Relaxed structures from a DFT study of these cases:
- 1-octanethiol adsorbed on methylated amorphous SiO2 (a model of SiOCH), with 2.8 Si-CH3 and 1.4 OH per nm²
- the reaction OctSH → C8H17S* + H* (by S-H scission, opening one of the surface's Si-O bonds; OctSH = 1-octanethiol) on methylated amorphous SiO2 (a model of SiOCH), with 2.8 Si-CH3 and 1.4 OH per nm²
- the reaction OH* + OctSH → C8H17S* + H2O (OctSH = 1-octanethiol) on methylated amorphous SiO2 (a model of SiOCH), with 2.8 Si-CH3 and 1.4 OH per nm²

They can include metastable forms and reference structures, such as a clean host or a free molecule. Learned potentials proposed many of the starting structures, and made any amorphous part.

A slab (C16H58O112SSi58), relaxed in r2SCAN+rVV10 with the first 68 atoms held:
245
Lattice="16.9037 0 0 -0.0083 17.1644 0 0 0 35" pbc="T T F"
H 10.616 1.342 6
H 2.16 9.924 6
H 2.668 0.668 6.221
H 15.612 7.37 6.189
H 7.798 8.538 6.236
H 11.116 9.25 6.221
H 7.156 15.952 6.189
H 16.246 17.12 6.236
O 8.445 7.943 6.618
O 16.893 16.526 6.618
O 2.127 1.013 6.933
O 10.575 9.595 6.933
O 16.772 5.327 7.092
O 8.316 13.909 7.092
H 2.018 3.974 7.212
H 10.465 12.556 7.212
Si 10.798 1.414 7.449
Si 15.903 6.655 7.436
Si 2.342 9.997 7.449
Si 7.447 15.237 7.436
O 12.301 2.023 7.744
Si 9.534 8.569 7.654
O 3.845 10.606 7.744
Si 1.078 17.151 7.654
H 5.013 0.811 7.884
H 13.46 9.394 7.884
Si 1.007 4.649 8.027
Si 9.455 13.231 8.027
O 9.667 2.399 8.086
O 14.518 6.223 8.148
O 2.218 8.501 8.092
O 1.211 10.981 8.086
O 6.062 14.805 8.148
O 10.665 17.083 8.092
O 10.306 7.273 8.21
O 1.85 15.855 8.21
O 16.693 7.598 8.481
O 8.237 16.18 8.481
O 14.925 2.126 8.704
O 6.469 10.708 8.704
O 0.374 0.865 8.784
O 1.732 5.892 8.81
O 8.822 9.447 8.784
O 10.179 14.474 8.81
O 10.386 4.781 8.875
O 1.93 13.363 8.875
Si 13.327 1.973 9
O 0.263 3.551 8.951
Si 1.32 7.47 8.968
Si 4.871 10.555 9
O 8.71 12.133 8.951
Si 9.767 16.052 8.968
Si 16.445 2.143 9.301
Si 9.608 3.452 9.312
Si 10.824 6.255 9.346
Si 7.989 10.725 9.301
Si 1.152 12.034 9.312
Si 2.368 14.837 9.346
O 13.062 0.506 9.647
O 4.606 9.089 9.647
O 8.096 3.811 9.835
O 16.543 12.393 9.835
O 12.956 3.131 10.101
O 4.5 11.713 10.101
O 10.35 2.717 10.562
O 1.894 11.3 10.562
O 10.039 6.651 10.685
O 1.583 15.233 10.685
Si 5.176 0.869 9.33
Si 13.625 9.452 9.332
O 6.311 1.99 9.467
O 14.762 10.57 9.468
O 12.416 6.212 9.662
Si 14.005 6.524 9.67
O 3.959 14.796 9.662
Si 5.55 15.106 9.671
O 14.19 8.088 9.991
O 5.734 16.671 9.99
O 3.825 1.242 10.149
O 12.278 9.827 10.155
O 1.277 7.916 10.515
O 9.725 16.499 10.515
Si 7.002 2.899 10.578
Si 15.453 11.479 10.58
O 14.909 5.769 10.807
O 6.453 14.356 10.81
O 16.468 1.989 10.904
O 8.012 10.572 10.903
Si 13.211 0.101 11.213
Si 4.76 8.684 11.213
O 5.824 3.763 11.287
O 14.277 12.343 11.291
O 6.186 8.016 11.483
O 10.541 11.096 11.546
O 14.632 16.6 11.477
O 7.911 1.99 11.582
O 2.094 2.512 11.551
O 16.361 10.569 11.582
Si 3.272 1.399 11.666
Si 13.147 2.998 11.715
O 3.553 7.749 11.716
Si 11.72 9.986 11.67
Si 4.69 11.579 11.715
O 11.998 16.334 11.72
Si 9.471 2.354 11.916
Si 0.548 2.758 11.933
O 0.137 4.353 11.875
Si 1.017 10.937 11.919
Si 8.995 11.343 11.933
O 8.584 12.938 11.871
Si 15.486 4.878 12.036
Si 1.986 8.092 11.95
Si 7.029 13.46 12.038
Si 10.429 16.675 11.952
O 13.112 1.443 12.098
O 14.62 3.526 12.061
Si 10.066 7.363 12.131
O 4.657 10.024 12.098
O 6.162 12.11 12.054
Si 1.61 15.94 12.131
O 11.206 8.533 12.216
O 2.746 17.114 12.214
O 8.652 8.081 12.334
O 0.193 16.658 12.338
O 10.173 1.026 12.517
O 1.717 9.605 12.517
O 4.445 2.002 12.641
O 12.887 10.594 12.65
O 12.145 3.736 12.746
O 3.684 12.312 12.746
Si 5.174 3.463 12.75
Si 7.126 7.878 12.788
Si 13.622 12.055 12.753
Si 15.569 16.458 12.781
O 9.382 3.658 12.865
O 0.919 12.24 12.869
O 1.417 7.06 13.029
O 9.853 15.652 13.034
O 10.197 6.206 13.261
O 6.867 6.357 13.27
O 12.574 13.146 13.343
O 1.74 14.787 13.261
O 15.297 14.947 13.28
O 0.38 2.181 13.42
O 4.124 4.54 13.361
O 8.831 10.77 13.418
O 15.374 5.488 13.534
O 6.917 14.06 13.54
O 6.47 3.646 13.733
H 0.786 4.748 13.735
O 14.911 12.235 13.747
H 9.221 13.335 13.734
O 15.311 0.463 13.894
Si 9.682 4.824 13.95
O 6.855 9.038 13.904
Si 1.22 13.408 13.955
Si 6.837 5.132 14.331
Si 15.278 13.723 14.346
Si 12.204 3.653 14.412
Si 3.741 12.229 14.413
Si 16.171 1.726 14.505
Si 7.736 10.292 14.514
O 1.03 5.05 14.62
Si 1.632 6.571 14.57
O 9.475 13.635 14.617
Si 10.065 15.159 14.574
H 11.446 1.381 14.713
H 13.204 1.395 14.724
H 2.967 9.964 14.721
H 4.727 9.966 14.728
O 15.322 3.053 14.83
O 6.85 11.611 14.808
O 10.814 4.298 14.95
Si 14.956 4.649 14.908
O 13.335 4.674 14.936
O 8.357 5.047 14.876
Si 4.1 5.073 14.941
O 2.353 12.878 14.949
O 4.876 13.245 14.933
Si 6.496 13.205 14.907
Si 12.536 13.666 14.927
O 16.802 13.651 14.876
O 3.218 6.435 14.953
O 11.653 15.028 14.954
C 12.322 1.937 15.053
C 3.848 10.513 15.057
O 5.65 5.462 15.378
H 16.743 8.012 15.406
O 14.081 14.052 15.382
H 8.256 16.566 15.432
H 9.85 0.124 15.71
C 0.858 7.775 15.715
H 1.432 8.704 15.698
C 9.282 16.351 15.73
H 2.536 3.374 15.793
H 10.255 7.528 15.817
O 8.528 9.838 15.833
H 10.964 11.955 15.752
O 16.873 1.271 15.891
H 0.203 0.35 16.01
H 12.463 8.803 15.97
H 12.661 11.481 15.958
C 11.956 12.314 16.026
H 12.309 1.963 16.146
H 4.229 2.92 16.068
C 3.518 3.75 16.076
H 14.643 9.947 16.093
H 3.836 10.544 16.15
H -0.006 11.219 16.224
H 8.303 9.03 16.336
C 15.515 5.391 16.488
H 15.354 6.469 16.501
C 7.058 13.925 16.497
H 6.865 14.996 16.544
H 16.559 5.183 16.704
H 0.838 7.42 16.746
H 8.109 13.739 16.696
H 9.28 15.989 16.759
H 8.16 6.244 16.867
C 10.334 7.266 16.874
H 10.765 6.268 16.955
H 13.063 7.483 16.959
C 12.561 8.457 17.007
H 3.464 4.123 17.102
H 11.937 12.64 17.068
H 15.395 8.837 17.223
C 14.768 9.735 17.164
H 14.9 4.955 17.279
C 0.011 11.112 17.315
H 6.464 13.449 17.281
H 0.6 10.212 17.524
S 8.657 7.246 17.608
C 11.172 8.294 17.614
H 10.659 9.262 17.594
H 1.696 12.463 17.562
H 14.913 11.821 17.661
H 0.124 13.236 17.715
C 13.412 9.445 17.796
C 15.493 10.903 17.823
H 12.856 10.382 17.904
C 0.683 12.325 17.941
H 11.258 8.002 18.666
H 13.561 9.068 18.814
H 15.518 10.75 18.909
H 0.733 12.225 19.028

A slab (C16H58O112SSi58), relaxed in r2SCAN+rVV10 with the first 68 atoms held:
245
Lattice="16.9037 0 0 -0.0083 17.1644 0 0 0 35" pbc="T T F"
H 10.616 1.342 6
H 2.16 9.924 6
H 2.668 0.668 6.221
H 15.612 7.37 6.189
H 7.798 8.538 6.236
H 11.116 9.25 6.221
H 7.156 15.952 6.189
H 16.246 17.12 6.236
O 8.445 7.943 6.618
O 16.893 16.526 6.618
O 2.127 1.013 6.933
O 10.575 9.595 6.933
O 16.772 5.327 7.092
O 8.316 13.909 7.092
H 2.018 3.974 7.212
H 10.465 12.556 7.212
Si 10.798 1.414 7.449
Si 15.903 6.655 7.436
Si 2.342 9.997 7.449
Si 7.447 15.237 7.436
O 12.301 2.023 7.744
Si 9.534 8.569 7.654
O 3.845 10.606 7.744
Si 1.078 17.151 7.654
H 5.013 0.811 7.884
H 13.46 9.394 7.884
Si 1.007 4.649 8.027
Si 9.455 13.231 8.027
O 9.667 2.399 8.086
O 14.518 6.223 8.148
O 2.218 8.501 8.092
O 1.211 10.981 8.086
O 6.062 14.805 8.148
O 10.665 17.083 8.092
O 10.306 7.273 8.21
O 1.85 15.855 8.21
O 16.693 7.598 8.481
O 8.237 16.18 8.481
O 14.925 2.126 8.704
O 6.469 10.708 8.704
O 0.374 0.865 8.784
O 1.732 5.892 8.81
O 8.822 9.447 8.784
O 10.179 14.474 8.81
O 10.386 4.781 8.875
O 1.93 13.363 8.875
Si 13.327 1.973 9
O 0.263 3.551 8.951
Si 1.32 7.47 8.968
Si 4.871 10.555 9
O 8.71 12.133 8.951
Si 9.767 16.052 8.968
Si 16.445 2.143 9.301
Si 9.608 3.452 9.312
Si 10.824 6.255 9.346
Si 7.989 10.725 9.301
Si 1.152 12.034 9.312
Si 2.368 14.837 9.346
O 13.062 0.506 9.647
O 4.606 9.089 9.647
O 8.096 3.811 9.835
O 16.543 12.393 9.835
O 12.956 3.131 10.101
O 4.5 11.713 10.101
O 10.35 2.717 10.562
O 1.894 11.3 10.562
O 10.039 6.651 10.685
O 1.583 15.233 10.685
Si 5.174 0.87 9.331
Si 13.628 9.449 9.332
O 6.305 1.996 9.465
O 14.758 10.574 9.472
O 12.415 6.214 9.662
Si 14.006 6.523 9.67
O 3.96 14.797 9.662
Si 5.55 15.107 9.671
O 14.197 8.086 9.99
O 5.735 16.673 9.99
O 3.824 1.244 10.151
O 12.278 9.815 10.154
O 1.276 7.915 10.516
O 9.722 16.491 10.517
Si 6.998 2.903 10.577
Si 15.45 11.483 10.583
O 14.902 5.763 10.81
O 6.452 14.356 10.812
O 16.468 1.99 10.904
O 8.016 10.572 10.903
Si 13.209 0.104 11.214
Si 4.757 8.685 11.215
O 5.824 3.77 11.288
O 14.274 12.347 11.295
O 6.185 8.023 11.489
O 10.55 11.097 11.536
O 14.631 16.607 11.484
O 7.904 1.987 11.576
O 2.093 2.516 11.551
O 16.36 10.574 11.584
Si 3.273 1.405 11.668
Si 13.144 3 11.712
O 3.551 7.751 11.718
Si 11.724 9.982 11.669
Si 4.692 11.581 11.715
O 11.998 16.333 11.719
Si 9.464 2.349 11.911
Si 0.547 2.761 11.934
O 0.132 4.355 11.88
Si 1.017 10.94 11.919
Si 9.005 11.348 11.925
O 8.588 12.941 11.864
Si 15.479 4.874 12.042
Si 1.983 8.093 11.951
Si 7.033 13.459 12.037
Si 10.428 16.668 11.952
O 13.101 1.446 12.097
O 14.618 3.518 12.069
Si 10.063 7.364 12.129
O 4.651 10.027 12.097
O 6.167 12.107 12.057
Si 1.611 15.942 12.132
O 11.205 8.532 12.221
O 2.746 17.119 12.215
O 8.651 8.084 12.335
O 0.195 16.66 12.34
O 10.163 1.019 12.511
O 1.716 9.608 12.517
O 4.444 2.014 12.642
O 12.893 10.588 12.646
O 12.138 3.753 12.729
O 3.69 12.32 12.745
Si 5.172 3.478 12.753
Si 7.125 7.898 12.797
Si 13.624 12.05 12.76
Si 15.57 16.462 12.787
O 9.373 3.65 12.864
O 0.924 12.244 12.867
O 1.408 7.067 13.032
O 9.863 15.647 13.042
O 10.19 6.202 13.259
O 6.858 6.385 13.299
O 1.745 14.79 13.263
O 15.3 14.951 13.286
O 0.38 2.184 13.422
O 4.116 4.553 13.359
O 8.852 10.78 13.415
O 12.571 13.125 13.371
O 15.36 5.482 13.54
O 6.927 14.058 13.541
O 6.465 3.668 13.737
H 0.777 4.755 13.744
O 14.919 12.238 13.744
H 9.232 13.333 13.758
O 15.315 0.467 13.901
Si 9.665 4.818 13.945
O 6.869 9.076 13.893
Si 1.227 13.409 13.957
Si 15.287 13.723 14.348
Si 12.189 3.643 14.393
Si 6.829 5.152 14.351
Si 3.748 12.231 14.411
H 11.476 1.342 14.495
Si 16.179 1.727 14.513
Si 7.758 10.316 14.519
O 1.013 5.063 14.629
Si 1.617 6.583 14.576
O 9.482 13.642 14.639
Si 10.081 15.162 14.585
H 3.007 9.947 14.686
H 4.764 9.984 14.735
H 13.213 1.405 14.755
O 6.867 11.621 14.837
O 15.335 3.053 14.854
O 10.807 4.302 14.941
O 13.327 4.642 14.936
Si 14.948 4.646 14.918
Si 4.085 5.081 14.941
O 8.354 5.056 14.881
O 2.36 12.877 14.949
O 4.883 13.247 14.932
Si 6.503 13.215 14.914
O 16.809 13.649 14.879
C 12.275 1.907 14.978
O 3.202 6.444 14.959
C 3.868 10.513 15.046
Si 12.547 13.658 14.951
O 11.669 15.025 14.964
O 5.631 5.468 15.389
H 16.702 7.974 15.438
O 14.094 14.048 15.39
H 10.79 7.13 15.47
H 8.288 16.592 15.45
H 9.893 0.136 15.704
C 0.834 7.788 15.72
H 1.373 8.736 15.663
C 9.316 16.369 15.738
H 2.522 3.37 15.769
H 9.341 9.385 15.833
H 10.973 11.971 15.807
O 16.888 1.264 15.893
O 8.486 9.859 15.878
H 0.246 0.348 15.994
H 12.109 1.885 16.055
H 4.215 2.926 16.062
C 3.498 3.751 16.065
H 3.832 10.536 16.138
H 12.662 11.497 16.067
C 11.961 12.335 16.085
S 11.171 8.142 16.267
C 15.477 5.416 16.494
H 15.197 6.469 16.527
C 7.054 13.958 16.497
H 6.854 15.029 16.528
H 16.541 5.316 16.683
H 8.105 13.782 16.703
H 0.861 7.454 16.757
H 9.323 16.015 16.77
H 3.43 4.12 17.09
H 11.919 12.706 17.112
H 12.167 5.542 17.213
H 9.685 5.633 17.16
H 14.212 1.151 17.32
H 14.931 4.908 17.292
H 6.459 13.49 17.285
H 13.246 3.317 17.444
H 12.859 16.231 17.586
H 10.773 3.485 17.654
H 9.266 8.008 17.735
C 10.277 7.6 17.776
H 11.765 1.287 18.005
C 10.237 6.095 17.985
C 11.588 5.409 18.131
H 14.516 15.96 18.112
C 13.847 0.856 18.31
C 13.604 16.516 18.334
C 12.752 3.156 18.41
C 11.434 3.919 18.416
C 12.589 1.656 18.631
H 10.806 8.097 18.592
H 9.639 5.916 18.887
H 12.162 5.886 18.935
H 14.641 1.127 19.013
H 13.431 3.57 19.165
H 13.24 16.188 19.311
H 10.926 3.775 19.377
H 12.277 1.462 19.664

A slab (C16H58O112SSi58), relaxed in r2SCAN+rVV10 with the first 68 atoms held:
245
Lattice="16.9037 0 0 -0.0083 17.1644 0 0 0 35" pbc="T T F"
H 10.616 1.342 6
H 2.16 9.924 6
H 2.668 0.668 6.221
H 15.612 7.37 6.189
H 7.798 8.538 6.236
H 11.116 9.25 6.221
H 7.156 15.952 6.189
H 16.246 17.12 6.236
O 8.445 7.943 6.618
O 16.893 16.526 6.618
O 2.127 1.013 6.933
O 10.575 9.595 6.933
O 16.772 5.327 7.092
O 8.316 13.909 7.092
H 2.018 3.974 7.212
H 10.465 12.556 7.212
Si 10.798 1.414 7.449
Si 15.903 6.655 7.436
Si 2.342 9.997 7.449
Si 7.447 15.237 7.436
O 12.301 2.023 7.744
Si 9.534 8.569 7.654
O 3.845 10.606 7.744
Si 1.078 17.151 7.654
H 5.013 0.811 7.884
H 13.46 9.394 7.884
Si 1.007 4.649 8.027
Si 9.455 13.231 8.027
O 9.667 2.399 8.086
O 14.518 6.223 8.148
O 2.218 8.501 8.092
O 1.211 10.981 8.086
O 6.062 14.805 8.148
O 10.665 17.083 8.092
O 10.306 7.273 8.21
O 1.85 15.855 8.21
O 16.693 7.598 8.481
O 8.237 16.18 8.481
O 14.925 2.126 8.704
O 6.469 10.708 8.704
O 0.374 0.865 8.784
O 1.732 5.892 8.81
O 8.822 9.447 8.784
O 10.179 14.474 8.81
O 10.386 4.781 8.875
O 1.93 13.363 8.875
Si 13.327 1.973 9
O 0.263 3.551 8.951
Si 1.32 7.47 8.968
Si 4.871 10.555 9
O 8.71 12.133 8.951
Si 9.767 16.052 8.968
Si 16.445 2.143 9.301
Si 9.608 3.452 9.312
Si 10.824 6.255 9.346
Si 7.989 10.725 9.301
Si 1.152 12.034 9.312
Si 2.368 14.837 9.346
O 13.062 0.506 9.647
O 4.606 9.089 9.647
O 8.096 3.811 9.835
O 16.543 12.393 9.835
O 12.956 3.131 10.101
O 4.5 11.713 10.101
O 10.35 2.717 10.562
O 1.894 11.3 10.562
O 10.039 6.651 10.685
O 1.583 15.233 10.685
Si 5.175 0.871 9.331
Si 13.624 9.452 9.331
O 6.307 1.995 9.471
O 14.752 10.578 9.475
O 12.415 6.214 9.664
Si 14.006 6.525 9.671
O 3.96 14.796 9.663
Si 5.55 15.108 9.67
O 14.192 8.09 9.99
O 5.733 16.673 9.99
O 12.268 9.817 10.147
O 3.824 1.244 10.15
O 1.279 7.916 10.516
O 9.726 16.501 10.515
Si 7.002 2.902 10.582
Si 15.45 11.484 10.586
O 14.909 5.772 10.809
O 6.459 14.358 10.805
O 16.466 1.99 10.903
O 8.01 10.572 10.904
Si 13.214 0.099 11.212
Si 4.757 8.685 11.214
O 5.829 3.768 11.296
O 14.275 12.342 11.307
O 6.185 8.016 11.483
O 10.54 11.092 11.547
O 14.634 16.595 11.472
O 7.911 1.989 11.582
O 2.093 2.512 11.553
O 16.362 10.571 11.582
Si 3.273 1.401 11.668
Si 13.149 2.996 11.713
O 3.551 7.754 11.722
Si 11.721 9.983 11.665
Si 4.691 11.581 11.715
O 11.998 16.335 11.722
Si 9.471 2.356 11.915
Si 0.546 2.758 11.935
O 0.136 4.353 11.877
Si 1.016 10.941 11.92
Si 8.995 11.339 11.934
O 8.585 12.934 11.879
Si 15.486 4.881 12.04
Si 1.982 8.095 11.953
Si 7.032 13.466 12.036
Si 10.43 16.678 11.952
O 13.121 1.441 12.096
O 14.618 3.53 12.062
Si 10.067 7.36 12.13
O 4.667 10.026 12.098
O 6.162 12.117 12.058
Si 1.613 15.941 12.132
O 11.206 8.532 12.22
O 2.751 17.114 12.214
O 8.653 8.079 12.337
O 0.198 16.662 12.335
O 10.174 1.029 12.518
O 1.72 9.611 12.518
O 4.444 2.007 12.643
O 12.89 10.581 12.642
O 12.138 3.727 12.74
O 3.683 12.312 12.744
Si 5.173 3.469 12.758
Si 7.126 7.878 12.785
Si 13.627 12.04 12.774
Si 15.574 16.454 12.776
O 9.376 3.665 12.857
O 0.921 12.246 12.866
O 1.407 7.07 13.035
O 9.849 15.656 13.032
O 10.202 6.21 13.268
O 6.867 6.362 13.279
O 1.746 14.789 13.264
O 15.311 14.941 13.27
O 0.377 2.179 13.421
O 4.12 4.546 13.364
O 8.833 10.758 13.42
O 12.567 13.111 13.381
O 15.377 5.486 13.539
O 6.92 14.079 13.533
O 6.465 3.651 13.747
H 0.785 4.749 13.734
H 9.246 13.33 13.739
O 14.923 12.238 13.751
O 15.311 0.457 13.89
Si 9.678 4.824 13.949
O 6.867 9.041 13.905
Si 1.223 13.409 13.957
Si 6.837 5.138 14.343
Si 15.288 13.725 14.345
Si 12.203 3.642 14.405
Si 3.744 12.234 14.411
Si 16.165 1.723 14.503
Si 7.716 10.315 14.509
O 1.036 5.048 14.618
Si 1.619 6.577 14.576
O 9.484 13.641 14.623
Si 10.073 15.166 14.572
H 11.443 1.375 14.731
H 13.199 1.384 14.701
H 2.993 9.961 14.731
H 4.751 9.978 14.721
O 15.312 3.048 14.821
H 11.68 8.483 14.822
O 6.856 11.64 14.806
O 10.811 4.287 14.942
Si 14.952 4.646 14.91
O 13.329 4.669 14.923
Si 4.09 5.086 14.941
O 8.359 5.053 14.878
Si 6.493 13.235 14.901
O 4.873 13.262 14.922
Si 12.545 13.679 14.949
O 16.809 13.654 14.883
O 11.665 15.044 14.937
C 12.327 1.929 15.05
O 3.209 6.45 14.953
O 2.354 12.873 14.95
C 3.872 10.52 15.058
O 5.641 5.477 15.378
O 14.094 14.072 15.378
H 8.261 16.563 15.442
H 16.678 7.911 15.458
S 13.847 8.92 15.584
H 9.852 0.128 15.718
C 0.82 7.757 15.731
H 1.33 8.721 15.676
C 9.29 16.352 15.734
H 2.545 3.365 15.783
C 12.067 8.621 15.835
H 10.99 11.989 15.833
O 16.862 1.271 15.892
O 8.407 9.899 15.908
H 0.197 0.351 16.009
H 9.718 7.309 15.975
H 8.713 8.999 16.045
H 12.341 1.958 16.141
H 4.241 2.958 16.118
C 3.51 3.77 16.085
H 3.871 10.551 16.15
H 12.696 11.573 16.128
C 11.964 12.386 16.116
H 12.1 6.505 16.228
H 11.611 9.53 16.233
C 15.497 5.36 16.505
C 7.047 13.953 16.493
H 15.256 6.422 16.555
H 6.826 15.018 16.555
H 16.554 5.21 16.701
C 11.734 7.419 16.704
H 8.104 13.791 16.684
H 0.865 7.415 16.766
H 9.293 15.984 16.761
H 14.156 9.1 16.881
C 10.231 7.325 16.95
H 3.417 4.162 17.1
H 11.895 12.789 17.13
H 10.034 5.201 17.155
H 7.74 6.417 17.154
H 14.922 4.851 17.284
H 6.471 13.452 17.275
H 9.902 8.229 17.482
H 7.934 4.027 17.708
C 9.789 6.096 17.733
H 12.251 7.507 17.666
H 5.725 5.183 18.035
C 8.297 6.11 18.048
H 5.883 2.701 18.405
C 7.771 4.758 18.509
H 10.362 6.032 18.666
H 8.088 6.871 18.81
C 6.293 4.776 18.878
C 5.763 3.395 19.24
H 8.358 4.406 19.367
H 4.703 3.421 19.499
H 6.138 5.464 19.716
H 6.304 2.977 20.093

A slab (C16H58O112SSi58), relaxed in r2SCAN+rVV10 with the first 68 atoms held:
245
Lattice="16.9037 0 0 -0.0083 17.1644 0 0 0 35" pbc="T T F"
H 10.616 1.342 6
H 2.16 9.924 6
H 2.668 0.668 6.221
H 15.612 7.37 6.189
H 7.798 8.538 6.236
H 11.116 9.25 6.221
H 7.156 15.952 6.189
H 16.246 17.12 6.236
O 8.445 7.943 6.618
O 16.893 16.526 6.618
O 2.127 1.013 6.933
O 10.575 9.595 6.933
O 16.772 5.327 7.092
O 8.316 13.909 7.092
H 2.018 3.974 7.212
H 10.465 12.556 7.212
Si 10.798 1.414 7.449
Si 15.903 6.655 7.436
Si 2.342 9.997 7.449
Si 7.447 15.237 7.436
O 12.301 2.023 7.744
Si 9.534 8.569 7.654
O 3.845 10.606 7.744
Si 1.078 17.151 7.654
H 5.013 0.811 7.884
H 13.46 9.394 7.884
Si 1.007 4.649 8.027
Si 9.455 13.231 8.027
O 9.667 2.399 8.086
O 14.518 6.223 8.148
O 2.218 8.501 8.092
O 1.211 10.981 8.086
O 6.062 14.805 8.148
O 10.665 17.083 8.092
O 10.306 7.273 8.21
O 1.85 15.855 8.21
O 16.693 7.598 8.481
O 8.237 16.18 8.481
O 14.925 2.126 8.704
O 6.469 10.708 8.704
O 0.374 0.865 8.784
O 1.732 5.892 8.81
O 8.822 9.447 8.784
O 10.179 14.474 8.81
O 10.386 4.781 8.875
O 1.93 13.363 8.875
Si 13.327 1.973 9
O 0.263 3.551 8.951
Si 1.32 7.47 8.968
Si 4.871 10.555 9
O 8.71 12.133 8.951
Si 9.767 16.052 8.968
Si 16.445 2.143 9.301
Si 9.608 3.452 9.312
Si 10.824 6.255 9.346
Si 7.989 10.725 9.301
Si 1.152 12.034 9.312
Si 2.368 14.837 9.346
O 13.062 0.506 9.647
O 4.606 9.089 9.647
O 8.096 3.811 9.835
O 16.543 12.393 9.835
O 12.956 3.131 10.101
O 4.5 11.713 10.101
O 10.35 2.717 10.562
O 1.894 11.3 10.562
O 10.039 6.651 10.685
O 1.583 15.233 10.685
Si 5.175 0.87 9.333
Si 13.623 9.453 9.331
O 6.304 1.997 9.472
O 14.758 10.574 9.47
O 12.415 6.213 9.662
Si 14.005 6.525 9.67
O 3.96 14.796 9.663
Si 5.551 15.107 9.671
O 14.188 8.09 9.99
O 5.736 16.672 9.99
O 3.825 1.24 10.156
O 12.273 9.828 10.152
O 1.276 7.922 10.513
O 9.726 16.5 10.515
Si 7.003 2.901 10.584
Si 15.45 11.483 10.582
O 14.909 5.773 10.808
O 6.458 14.356 10.81
O 16.465 1.991 10.904
O 8.012 10.568 10.903
Si 13.217 0.099 11.212
Si 4.754 8.681 11.212
O 5.833 3.763 11.307
O 14.274 12.348 11.293
O 2.091 2.512 11.549
O 6.182 8.007 11.469
O 14.636 16.597 11.481
O 7.913 1.984 11.58
O 16.36 10.574 11.585
O 10.543 11.093 11.557
Si 3.27 1.401 11.672
Si 13.145 2.995 11.714
O 3.547 7.752 11.721
Si 11.725 9.984 11.671
Si 4.691 11.577 11.715
O 12.001 16.333 11.719
Si 9.472 2.355 11.916
Si 0.545 2.762 11.933
O 0.133 4.356 11.874
Si 1.016 10.942 11.919
Si 8.995 11.331 11.938
O 8.586 12.928 11.884
Si 15.484 4.883 12.04
Si 1.978 8.098 11.95
Si 7.031 13.458 12.038
Si 10.433 16.677 11.951
O 13.12 1.44 12.097
O 14.613 3.534 12.064
Si 10.07 7.36 12.13
O 4.665 10.022 12.098
O 6.165 12.108 12.05
Si 1.611 15.94 12.132
O 11.207 8.532 12.215
O 2.748 17.114 12.222
O 8.651 8.073 12.329
O 0.198 16.662 12.341
O 10.176 1.027 12.519
O 1.72 9.613 12.517
O 12.897 10.589 12.645
O 4.437 2.008 12.652
O 12.129 3.719 12.742
O 3.691 12.312 12.749
Si 5.171 3.468 12.766
Si 7.124 7.856 12.768
Si 13.626 12.053 12.758
Si 15.573 16.465 12.789
O 9.367 3.662 12.86
O 0.926 12.244 12.869
O 1.389 7.077 13.027
O 9.857 15.651 13.031
O 6.866 6.336 13.248
O 10.202 6.205 13.261
O 1.745 14.785 13.26
O 15.305 14.954 13.29
O 0.38 2.189 13.422
O 4.12 4.554 13.361
O 8.824 10.74 13.419
O 12.569 13.126 13.364
O 15.374 5.491 13.539
O 6.916 14.058 13.541
O 14.918 12.241 13.743
H 9.234 13.331 13.713
O 6.457 3.643 13.765
H 0.785 4.758 13.75
O 15.316 0.474 13.894
Si 9.672 4.827 13.945
O 6.855 9.009 13.896
Si 1.223 13.409 13.959
Si 6.833 5.138 14.342
Si 12.199 3.644 14.407
Si 3.745 12.23 14.416
Si 15.285 13.726 14.351
Si 16.171 1.738 14.512
Si 7.707 10.28 14.498
O 1.027 5.073 14.631
Si 1.614 6.598 14.57
O 9.48 13.624 14.602
Si 10.072 15.148 14.568
H 13.189 1.383 14.718
H 2.98 9.962 14.716
H 4.737 9.968 14.726
H 11.431 1.385 14.783
O 15.3 3.054 14.824
O 6.838 11.6 14.791
O 10.8 4.281 14.941
O 13.319 4.682 14.913
Si 14.94 4.651 14.91
Si 4.088 5.118 14.931
O 8.356 5.065 14.877
O 3.21 6.483 14.923
O 4.88 13.249 14.939
Si 6.501 13.198 14.904
O 16.807 13.645 14.883
Si 12.541 13.657 14.944
O 2.358 12.879 14.952
O 11.656 15.02 14.955
C 12.326 1.939 15.072
C 3.858 10.514 15.056
O 5.639 5.501 15.369
H 16.706 7.992 15.437
O 14.086 14.05 15.386
H 8.263 16.565 15.424
H 2.284 16.503 15.543
H 9.863 0.102 15.727
C 0.833 7.787 15.728
H 1.383 8.73 15.705
C 9.285 16.334 15.728
H 2.516 3.435 15.808
H 10.98 11.945 15.777
H 0.497 0.515 15.95
H 4.484 0.678 15.91
O 16.868 1.313 15.904
O 8.401 9.852 15.894
H 4.211 2.998 16.095
C 3.496 3.822 16.085
H 8.597 8.929 16.061
H 3.845 10.539 16.149
H 12.674 11.509 16.079
C 11.954 12.332 16.074
H 12.365 1.992 16.163
H 6.615 2.048 16.383
H 4.386 15.444 16.447
C 15.481 5.378 16.501
H 15.273 6.447 16.545
C 7.099 13.866 16.501
H 6.996 14.948 16.56
H 1.937 15.117 16.581
C 2.352 16.125 16.57
H 16.533 5.206 16.708
H 8.133 13.595 16.697
H 0.84 7.425 16.757
H 9.271 15.957 16.752
H 8.712 3.381 16.873
C 4.431 0.373 16.964
C 3.8 16.148 17.045
H 3.44 4.213 17.104
H 10.921 4.769 17.136
H 11.882 12.705 17.097
H 6.452 16.851 17.139
H 1.735 16.751 17.223
H 14.885 4.897 17.28
H 6.467 13.434 17.28
C 6.504 1.804 17.448
H 3.77 1.095 17.458
C 5.817 0.45 17.59
H 8.481 1.013 17.713
H 5.871 2.59 17.878
C 8.622 3.147 17.939
C 7.874 1.831 18.117
H 10.6 2.291 18.09
H 3.846 15.789 18.079
H 8.058 3.97 18.389
S 10.95 4.646 18.474
C 10.011 3.087 18.553
H 5.746 0.19 18.653
H 7.756 1.62 19.187
H 9.952 2.86 19.62
